Relaxed structures from a DFT study of one Ag atom on free-standing monolayer 1H-WSe2 with two neighbouring Se vacancies in the upper face

They can include metastable forms and reference structures, such as a clean host or a free molecule. Learned potentials proposed many of the starting structures, and made any amorphous part.

A slab (AgSe52W27, net moment 1 μB), relaxed in r2SCAN+rVV10:
80
Lattice="14.8463 8.5715 0 -14.8463 8.5715 0 0 0 17" pbc="T T F"
Se -0.867 1.484 6.545
Se 0.781 15.709 6.74
Se -2.504 4.3 6.798
Se 0.838 4.263 6.817
Se -10.728 7.151 6.837
Se 12.391 7.165 6.777
Se -12.4 9.981 6.824
Se 10.71 10.024 6.806
Se 2.484 12.83 6.824
Se -0.809 12.855 6.849
Se -5.786 4.297 6.871
Se 4.124 4.255 6.912
Se 2.48 7.125 6.894
Se 5.778 7.122 6.919
Se 9.079 7.142 6.886
Se -7.433 7.16 6.904
Se -4.137 7.164 6.892
Se -0.829 7.16 6.864
Se -9.096 10.007 6.923
Se -5.78 10.018 6.927
Se -2.477 10.016 6.902
Se 0.825 9.996 6.89
Se 4.131 9.978 6.897
Se 7.425 9.989 6.888
Se 5.782 12.848 6.881
Se -7.421 12.853 6.929
Se -4.101 12.877 6.911
W 14.032 8.3 8.296
W -2.378 2.337 8.371
W 0.656 2.279 8.378
W -12.459 8.014 8.447
W 0.877 13.843 8.448
W -4.122 5.228 8.525
W -0.833 5.204 8.473
W 2.455 5.2 8.543
W 0.823 8.08 8.548
W 10.787 8.13 8.483
W 2.478 10.958 8.543
W 9.093 10.961 8.526
W 4.101 13.817 8.512
W -2.403 13.878 8.522
W 4.056 2.345 8.564
W -7.425 5.241 8.55
W 5.764 5.219 8.588
W 9.095 5.257 8.573
W -9.111 8.089 8.561
W -5.779 8.1 8.576
W -2.471 8.097 8.553
W 4.12 8.079 8.572
W 7.444 8.095 8.566
W 5.78 10.945 8.555
W -7.438 10.951 8.595
W -4.111 10.973 8.58
W -0.812 10.971 8.55
Se 2.219 1.316 10.131
Se 0.743 4.141 10.119
Se -2.424 4.18 10.12
Se 12.577 7.317 10.124
Se 10.86 10.022 10.125
Se 4.076 4.246 10.233
Se -5.758 4.282 10.204
Se 7.437 4.296 10.248
Se -10.827 7.132 10.18
Se -7.448 7.14 10.225
Se -4.11 7.119 10.216
Se -0.825 7.087 10.186
Se 2.452 7.104 10.22
Se 5.784 7.14 10.237
Se 9.155 7.186 10.202
Se -9.133 9.985 10.238
Se -5.767 10.008 10.247
Se -2.452 10.01 10.226
Se 0.83 9.997 10.21
Se 4.121 10.003 10.221
Se 7.458 10.01 10.215
Se -4.055 12.918 10.213
Se -0.755 12.947 10.175
Se 2.462 12.907 10.183
Se 5.753 12.868 10.199
Ag 0.66 15.8 10.455

A slab (AgSe52W27, net moment 1 μB), relaxed in r2SCAN+rVV10:
80
Lattice="14.8463 8.5715 0 -14.8463 8.5715 0 0 0 17" pbc="T T F"
Se 0.849 15.687 6.574
Se -0.804 1.381 6.736
Se -2.464 4.263 6.836
Se 0.857 4.29 6.805
Se -10.724 7.159 6.814
Se -12.343 9.988 6.776
Se 10.751 10.001 6.842
Se -0.794 12.838 6.811
Se 2.468 12.844 6.811
Se -2.449 15.698 6.75
Se -5.756 4.273 6.889
Se 4.148 4.266 6.894
Se -7.414 7.14 6.886
Se -4.114 7.133 6.894
Se -0.811 7.14 6.874
Se 2.503 7.134 6.886
Se 5.801 7.131 6.908
Se 9.108 7.14 6.897
Se -9.065 10.003 6.89
Se -5.765 9.992 6.907
Se -2.461 9.993 6.883
Se 0.842 9.986 6.867
Se 4.146 9.988 6.885
Se 7.451 9.988 6.896
Se -7.406 12.849 6.906
Se -4.11 12.843 6.875
Se 5.794 12.846 6.864
W -0.723 16.552 8.309
W 0.814 2.347 8.394
W -12.517 8.06 8.365
W 0.815 13.937 8.389
W -2.399 2.328 8.454
W -7.419 5.232 8.545
W -4.094 5.213 8.543
W -0.8 5.196 8.502
W 2.478 5.211 8.534
W -9.092 8.091 8.529
W -2.456 8.088 8.549
W 0.844 8.086 8.54
W 10.828 8.1 8.511
W -10.753 10.912 8.534
W 9.117 10.937 8.549
W -0.795 10.962 8.525
W 2.477 10.962 8.522
W 5.79 10.954 8.548
W -2.417 13.839 8.483
W 4.099 13.821 8.477
W 5.788 5.223 8.571
W -5.767 8.08 8.564
W 4.142 8.09 8.562
W 7.459 8.09 8.566
W -7.42 10.944 8.569
W -4.097 10.952 8.556
W -5.736 13.804 8.557
Se -10.877 7.16 10.105
Se -12.542 9.866 10.138
Se -0.743 12.959 10.134
Se 2.408 12.959 10.119
Se -2.256 15.77 10.147
Se -2.407 4.206 10.164
Se 0.808 4.187 10.151
Se 4.107 4.242 10.21
Se -5.754 4.275 10.208
Se -7.451 7.134 10.212
Se -4.1 7.119 10.216
Se -0.802 7.102 10.189
Se 2.481 7.117 10.21
Se 5.797 7.138 10.23
Se 9.164 7.154 10.199
Se -9.106 9.975 10.213
Se -5.754 9.994 10.225
Se -2.433 10.011 10.21
Se 0.843 10.009 10.198
Se 4.124 10.022 10.209
Se 7.455 10.004 10.218
Se 10.842 9.978 10.179
Se -7.394 12.853 10.23
Se -4.046 12.885 10.194
Se 5.738 12.882 10.185
Ag -0.737 1.221 10.426

A slab (AgSe52W27, net moment 1 μB), relaxed in r2SCAN+rVV10:
80
Lattice="14.8463 8.5715 0 -14.8463 8.5715 0 0 0 17" pbc="T T F"
Ag 0.959 0.554 5.75
Se -0.887 1.433 7.565
Se 0.798 15.658 7.565
Se 2.437 1.409 7.827
Se -2.514 4.323 7.785
Se 0.832 4.274 7.801
Se -10.731 7.157 7.802
Se 12.417 7.17 7.771
Se 10.707 10.024 7.813
Se -0.814 12.832 7.811
Se 2.487 12.804 7.784
Se -5.789 4.296 7.869
Se 4.129 4.264 7.915
Se 7.43 4.291 7.938
Se 2.486 7.122 7.893
Se 5.789 7.123 7.927
Se -7.436 7.164 7.893
Se -4.146 7.172 7.887
Se -0.832 7.168 7.855
Se 9.1 7.15 7.896
Se -9.09 10.016 7.915
Se -5.784 10.025 7.927
Se -2.485 10.014 7.89
Se 0.826 9.983 7.869
Se 4.138 9.968 7.887
Se 7.43 9.985 7.89
Se 5.791 12.84 7.856
Se -4.106 12.878 7.896
W 14.199 8.197 9.249
W 0.614 2.299 9.369
W -2.382 2.39 9.366
W -12.551 7.957 9.368
W 0.877 13.884 9.364
W -7.436 5.244 9.539
W -4.125 5.239 9.519
W -0.836 5.213 9.463
W 2.447 5.194 9.538
W -9.126 8.095 9.538
W -2.476 8.103 9.545
W 0.823 8.083 9.539
W 10.82 8.143 9.486
W 5.778 10.948 9.546
W -0.807 10.966 9.526
W 2.474 10.952 9.519
W 9.093 10.963 9.527
W 4.095 13.814 9.463
W -2.385 13.871 9.485
W 4.059 2.344 9.552
W 5.764 5.222 9.595
W 9.11 5.261 9.576
W -5.787 8.105 9.571
W 4.125 8.08 9.571
W 7.455 8.097 9.572
W -7.442 10.954 9.595
W -4.107 10.98 9.571
Se 2.146 1.241 11.074
Se 0.731 4.14 11.118
Se -2.426 4.205 11.124
Se -10.897 7.137 11.117
Se 12.686 7.325 11.055
Se 10.878 10.038 11.122
Se 2.427 12.941 11.123
Se -0.715 12.974 11.122
Se 4.065 4.232 11.231
Se -5.767 4.289 11.197
Se -7.471 7.144 11.213
Se -4.117 7.129 11.211
Se -0.828 7.095 11.177
Se 2.451 7.103 11.213
Se 5.788 7.144 11.242
Se 9.184 7.193 11.203
Se -9.149 9.977 11.231
Se -5.766 10.013 11.242
Se -2.445 10.021 11.215
Se 0.831 10.006 11.196
Se 4.114 10.014 11.211
Se 7.455 10.016 11.216
Se -4.025 12.929 11.202
Se 5.729 12.88 11.178
Se 7.444 4.298 11.25

A slab (AgSe52W27, net moment 1 μB), relaxed in r2SCAN+rVV10:
80
Lattice="14.8463 8.5715 0 -14.8463 8.5715 0 0 0 17" pbc="T T F"
Ag 13.879 8.033 5.661
Se -0.852 1.433 7.646
Se 0.814 15.691 7.645
Se 12.366 7.14 7.821
Se 2.46 1.42 7.88
Se -2.494 4.278 7.901
Se 0.844 4.262 7.902
Se -10.734 7.171 7.902
Se 10.727 10.025 7.91
Se 2.457 12.845 7.901
Se -0.801 12.851 7.909
Se -5.784 4.289 7.97
Se 4.13 4.263 8.002
Se 7.423 4.286 8.02
Se 2.482 7.127 7.988
Se 5.778 7.129 8.017
Se 9.08 7.147 7.986
Se -7.433 7.158 7.988
Se -4.136 7.153 7.987
Se -0.828 7.151 7.958
Se -9.089 10.017 8.003
Se -5.784 10.011 8.017
Se -2.48 10.008 7.986
Se 0.822 9.99 7.97
Se 4.126 9.986 7.987
Se 7.426 9.992 7.986
Se -4.117 12.862 7.986
Se 5.779 12.851 7.958
W 14.102 8.144 9.323
W -2.35 2.318 9.48
W 0.682 2.267 9.455
W -12.542 8.028 9.455
W 0.832 13.952 9.48
W 4.056 2.342 9.642
W -7.435 5.242 9.637
W -4.117 5.219 9.621
W -0.822 5.194 9.568
W 2.457 5.198 9.633
W -9.117 8.101 9.633
W -2.47 8.093 9.643
W 0.822 8.084 9.637
W 10.814 8.127 9.576
W -0.81 10.975 9.626
W 2.461 10.969 9.621
W 5.773 10.958 9.644
W 9.099 10.954 9.626
W 4.087 13.834 9.569
W -2.401 13.874 9.576
W 5.765 5.223 9.683
W 9.099 5.253 9.66
W -5.783 8.094 9.666
W 4.118 8.088 9.666
W 7.443 8.099 9.664
W -7.44 10.953 9.683
W -4.11 10.969 9.664
Se 2.189 1.264 11.188
Se 0.755 4.121 11.207
Se -2.414 4.172 11.216
Se -10.899 7.165 11.208
Se 12.636 7.296 11.169
Se 10.875 10.009 11.224
Se -0.741 12.987 11.224
Se 2.406 12.967 11.216
Se 4.074 4.237 11.321
Se -5.764 4.281 11.295
Se 7.441 4.296 11.339
Se -7.467 7.142 11.31
Se -4.111 7.117 11.307
Se -0.822 7.084 11.277
Se 2.451 7.106 11.31
Se 5.781 7.146 11.333
Se 9.17 7.185 11.289
Se -9.14 9.982 11.321
Se -5.768 10.006 11.333
Se -2.447 10.016 11.309
Se 0.825 10.011 11.294
Se 4.107 10.024 11.307
Se 7.45 10.016 11.31
Se -4.038 12.921 11.289
Se 5.724 12.889 11.278

A slab (AgSe52W27, net moment 1 μB), relaxed in r2SCAN+rVV10:
80
Lattice="14.8463 8.5715 0 -14.8463 8.5715 0 0 0 17" pbc="T T F"
Ag -12.303 8.185 5.802
Se -0.896 1.457 7.482
Se 0.769 15.665 7.525
Se -2.511 4.311 7.74
Se 0.823 4.275 7.75
Se 12.395 7.177 7.704
Se 2.477 12.814 7.746
Se 2.433 1.43 7.757
Se -5.783 4.293 7.821
Se -10.711 7.144 7.771
Se 2.482 7.122 7.844
Se 9.09 7.146 7.842
Se -7.421 7.159 7.841
Se -4.136 7.168 7.84
Se -0.831 7.167 7.809
Se -2.48 10.017 7.843
Se 0.824 9.986 7.825
Se 4.135 9.969 7.842
Se 7.431 9.981 7.842
Se 10.708 10.024 7.758
Se -0.808 12.845 7.767
Se 5.798 12.83 7.808
Se -4.103 12.88 7.846
Se 4.126 4.259 7.864
Se 7.429 4.29 7.884
Se 5.783 7.121 7.877
Se -9.089 10.017 7.86
Se -5.779 10.023 7.876
W 14.149 8.23 9.18
W 0.61 2.277 9.3
W -2.374 2.36 9.312
W -12.54 7.943 9.326
W 0.879 13.912 9.329
W -0.838 5.211 9.415
W 10.809 8.14 9.431
W 4.106 13.801 9.419
W -2.386 13.882 9.434
W -7.431 5.241 9.49
W -4.122 5.234 9.472
W 2.446 5.19 9.486
W 5.762 5.218 9.543
W 9.107 5.259 9.524
W -9.105 8.099 9.488
W -5.779 8.102 9.521
W -2.471 8.103 9.5
W 0.822 8.082 9.492
W 4.121 8.078 9.523
W 7.451 8.092 9.522
W -10.791 10.903 9.497
W 5.782 10.944 9.499
W -7.442 10.953 9.541
W -4.105 10.982 9.522
W -0.805 10.974 9.482
W 2.471 10.956 9.475
W 9.096 10.96 9.478
Se 12.675 7.335 11.002
Se -12.704 9.8 11.019
Se 0.732 4.122 11.057
Se -2.423 4.19 11.07
Se -5.764 4.286 11.149
Se -10.879 7.133 11.067
Se -0.826 7.091 11.132
Se 10.876 10.027 11.073
Se -4.025 12.933 11.15
Se 2.433 12.945 11.082
Se 5.738 12.874 11.133
Se -0.717 12.988 11.075
Se 4.061 4.224 11.175
Se 7.442 4.296 11.198
Se -7.461 7.143 11.165
Se -4.111 7.126 11.164
Se 2.448 7.097 11.164
Se 5.784 7.139 11.192
Se 9.179 7.189 11.152
Se -9.146 9.977 11.179
Se -5.764 10.014 11.19
Se -2.444 10.024 11.168
Se 0.829 10.007 11.151
Se 4.114 10.012 11.164
Se 7.457 10.01 11.167

A slab (AgSe52W27, net moment 1 μB), relaxed in r2SCAN+rVV10:
80
Lattice="14.8463 8.5715 0 -14.8463 8.5715 0 0 0 17" pbc="T T F"
Ag 0.972 0.568 5.683
Se 0.791 15.707 7.649
Se -0.85 1.405 7.65
Se 2.474 1.431 7.845
Se 12.386 7.153 7.813
Se -2.505 4.272 7.893
Se 0.824 4.273 7.871
Se -10.736 7.152 7.871
Se -0.837 7.153 7.939
Se 10.724 10.021 7.897
Se 2.446 12.84 7.892
Se 5.774 12.845 7.939
Se -0.808 12.851 7.896
Se -5.788 4.288 7.952
Se 4.129 4.272 7.975
Se 7.425 4.289 7.998
Se 2.477 7.13 7.965
Se 5.779 7.132 7.995
Se 9.086 7.148 7.968
Se -7.435 7.155 7.965
Se -4.139 7.153 7.967
Se -9.084 10.014 7.975
Se -5.782 10.013 7.995
Se -2.482 10.009 7.969
Se 0.818 9.989 7.951
Se 4.123 9.985 7.967
Se 7.425 9.992 7.969
Se -4.115 12.869 7.968
W 14.106 8.145 9.335
W 0.712 2.258 9.416
W -12.538 8.064 9.415
W -2.368 2.31 9.474
W -0.836 5.197 9.549
W 4.08 13.823 9.549
W 0.815 13.94 9.473
W 4.061 2.347 9.619
W -7.441 5.24 9.617
W -4.126 5.221 9.605
W 2.45 5.196 9.603
W 9.098 5.254 9.642
W -9.123 8.099 9.603
W -5.787 8.095 9.644
W -2.475 8.094 9.626
W 0.816 8.082 9.617
W 4.115 8.087 9.644
W 7.444 8.099 9.644
W 10.813 8.127 9.562
W -4.112 10.972 9.644
W -0.814 10.975 9.61
W 2.457 10.962 9.605
W 5.77 10.956 9.626
W 9.096 10.954 9.61
W -2.404 13.875 9.561
W 5.764 5.225 9.658
W -7.441 10.954 9.658
Se 2.206 1.276 11.18
Se 0.752 4.115 11.172
Se -2.425 4.176 11.201
Se -10.91 7.169 11.171
Se 12.638 7.298 11.166
Se 10.866 10.008 11.215
Se -0.748 12.98 11.215
Se 2.401 12.958 11.2
Se 4.069 4.24 11.295
Se -5.773 4.282 11.278
Se 7.436 4.295 11.317
Se -7.476 7.144 11.285
Se -4.119 7.12 11.29
Se -0.828 7.084 11.259
Se 2.447 7.1 11.285
Se 5.778 7.145 11.311
Se 9.167 7.184 11.273
Se -9.142 9.978 11.295
Se -5.771 10.006 11.311
Se -2.452 10.016 11.292
Se 0.82 10.005 11.277
Se 4.104 10.02 11.29
Se 7.447 10.014 11.292
Se -4.044 12.921 11.273
Se 5.719 12.887 11.259

A slab (AgSe52W27, net moment 1 μB), relaxed in r2SCAN+rVV10:
80
Lattice="14.8463 8.5715 0 -14.8463 8.5715 0 0 0 17" pbc="T T F"
Se 1.447 15.285 6.367
Se -2.535 4.55 6.948
Se -1.061 1.568 6.994
Se -10.437 7.065 6.958
Se -12.43 9.926 7.027
Se 2.679 12.613 6.984
Se 0.794 4.257 7.101
Se 10.592 9.993 7.117
Se 5.913 12.749 7.108
Se -0.807 12.9 7.087
Se 4.089 4.233 7.19
Se -5.761 4.291 7.157
Se 7.406 4.281 7.239
Se -7.337 7.149 7.155
Se 2.472 7.1 7.192
Se 5.758 7.083 7.236
Se 9.011 7.117 7.199
Se -0.811 7.213 7.151
Se -4.128 7.265 7.153
Se 4.184 9.889 7.186
Se -9.082 10.004 7.165
Se 0.842 9.989 7.156
Se 7.44 9.955 7.217
Se -5.781 10.053 7.201
Se -2.464 10.066 7.176
Se -4.126 12.906 7.209
Se 12.348 7.271 7.347
Ag -0.028 16.331 7.97
W -12.25 7.797 8.441
W 1.129 13.805 8.463
W -2.614 2.699 8.607
W 0.623 2.264 8.664
W -0.869 5.25 8.746
W 4.232 13.74 8.67
W -7.386 5.232 8.817
W 2.414 5.166 8.826
W -4.136 5.34 8.788
W -9.029 8.064 8.785
W 0.836 8.101 8.837
W -2.462 8.154 8.831
W -10.824 10.848 8.783
W 2.534 10.893 8.806
W -0.773 11.019 8.8
W 9.099 10.967 8.843
W 5.722 5.179 8.892
W 9.063 5.255 8.903
W 4.11 8.034 8.886
W -5.761 8.141 8.853
W 7.406 8.061 8.901
W 10.585 8.081 8.901
W -7.456 10.936 8.872
W 5.801 10.906 8.854
W -4.115 10.993 8.861
W -2.438 13.83 8.858
W 13.212 9.107 9.306
Se -12.63 9.645 10.247
Se -10.785 7.058 10.325
Se 2.537 12.925 10.338
Se -0.563 13.072 10.324
Se 0.696 4.095 10.394
Se -2.493 4.374 10.441
Se 4.014 4.152 10.497
Se -5.738 4.322 10.49
Se -7.422 7.14 10.494
Se -0.82 7.131 10.466
Se 2.424 7.066 10.518
Se -4.107 7.205 10.504
Se -9.17 9.942 10.479
Se -5.776 10.027 10.532
Se 0.842 10.033 10.486
Se 4.133 9.971 10.527
Se 7.46 10.005 10.538
Se 10.935 10.045 10.496
Se -2.412 10.074 10.495
Se -4.077 12.878 10.533
Se 5.787 12.856 10.458
Se 5.734 7.086 10.563
Se 9.012 7.132 10.604
Se 12.314 7.144 10.633
Se -7.455 12.823 10.551

A slab (Se52W27), relaxed in r2SCAN+rVV10:
79
Lattice="14.8463 8.5715 0 -14.8463 8.5715 0 0 0 17" pbc="T T F"
Se -0.855 1.417 6.668
Se 0.799 15.695 6.667
Se 12.398 7.158 6.834
Se 2.451 1.415 6.87
Se -2.493 4.275 6.902
Se 0.834 4.263 6.898
Se -10.738 7.163 6.898
Se 10.735 10.02 6.911
Se 2.456 12.847 6.901
Se -0.802 12.859 6.91
Se -5.78 4.289 6.966
Se 4.126 4.259 6.998
Se 7.425 4.287 7.015
Se 2.482 7.127 6.982
Se 5.781 7.129 7.011
Se 9.091 7.148 6.982
Se -7.434 7.158 6.982
Se -4.134 7.154 6.982
Se -0.829 7.155 6.954
Se -9.095 10.016 6.998
Se -5.783 10.015 7.011
Se -2.478 10.013 6.983
Se 0.824 9.994 6.966
Se 4.128 9.987 6.982
Se 7.432 9.992 6.983
Se 5.781 12.849 6.954
Se -4.111 12.871 6.982
W 14.129 8.157 8.347
W -2.35 2.32 8.485
W 0.679 2.267 8.453
W -12.544 8.027 8.453
W 0.834 13.948 8.484
W 4.045 2.336 8.638
W -7.433 5.241 8.632
W -4.116 5.221 8.618
W -0.825 5.199 8.567
W 2.454 5.197 8.627
W -9.119 8.099 8.627
W -2.47 8.096 8.639
W 0.822 8.086 8.632
W 10.818 8.127 8.576
W -0.807 10.979 8.623
W 2.463 10.969 8.618
W 5.776 10.956 8.639
W 9.104 10.955 8.624
W 4.09 13.83 8.567
W -2.399 13.878 8.576
W 5.764 5.221 8.675
W 9.101 5.255 8.657
W -5.783 8.096 8.659
W 4.119 8.088 8.659
W 7.449 8.098 8.658
W -7.442 10.954 8.675
W -4.109 10.974 8.658
Se 2.181 1.26 10.19
Se 0.752 4.127 10.203
Se -2.414 4.18 10.217
Se -10.897 7.16 10.203
Se 12.647 7.302 10.17
Se 10.876 10.01 10.226
Se -0.74 12.986 10.225
Se 2.412 12.963 10.217
Se 4.071 4.235 10.313
Se -5.764 4.283 10.292
Se 7.439 4.295 10.333
Se -7.467 7.143 10.303
Se -4.112 7.121 10.302
Se -0.822 7.09 10.274
Se 2.452 7.106 10.303
Se 5.783 7.144 10.326
Se 9.171 7.184 10.287
Se -9.144 9.981 10.313
Se -5.769 10.008 10.326
Se -2.447 10.02 10.304
Se 0.826 10.011 10.291
Se 4.11 10.022 10.302
Se 7.453 10.015 10.304
Se -4.04 12.922 10.287
Se 5.728 12.887 10.274
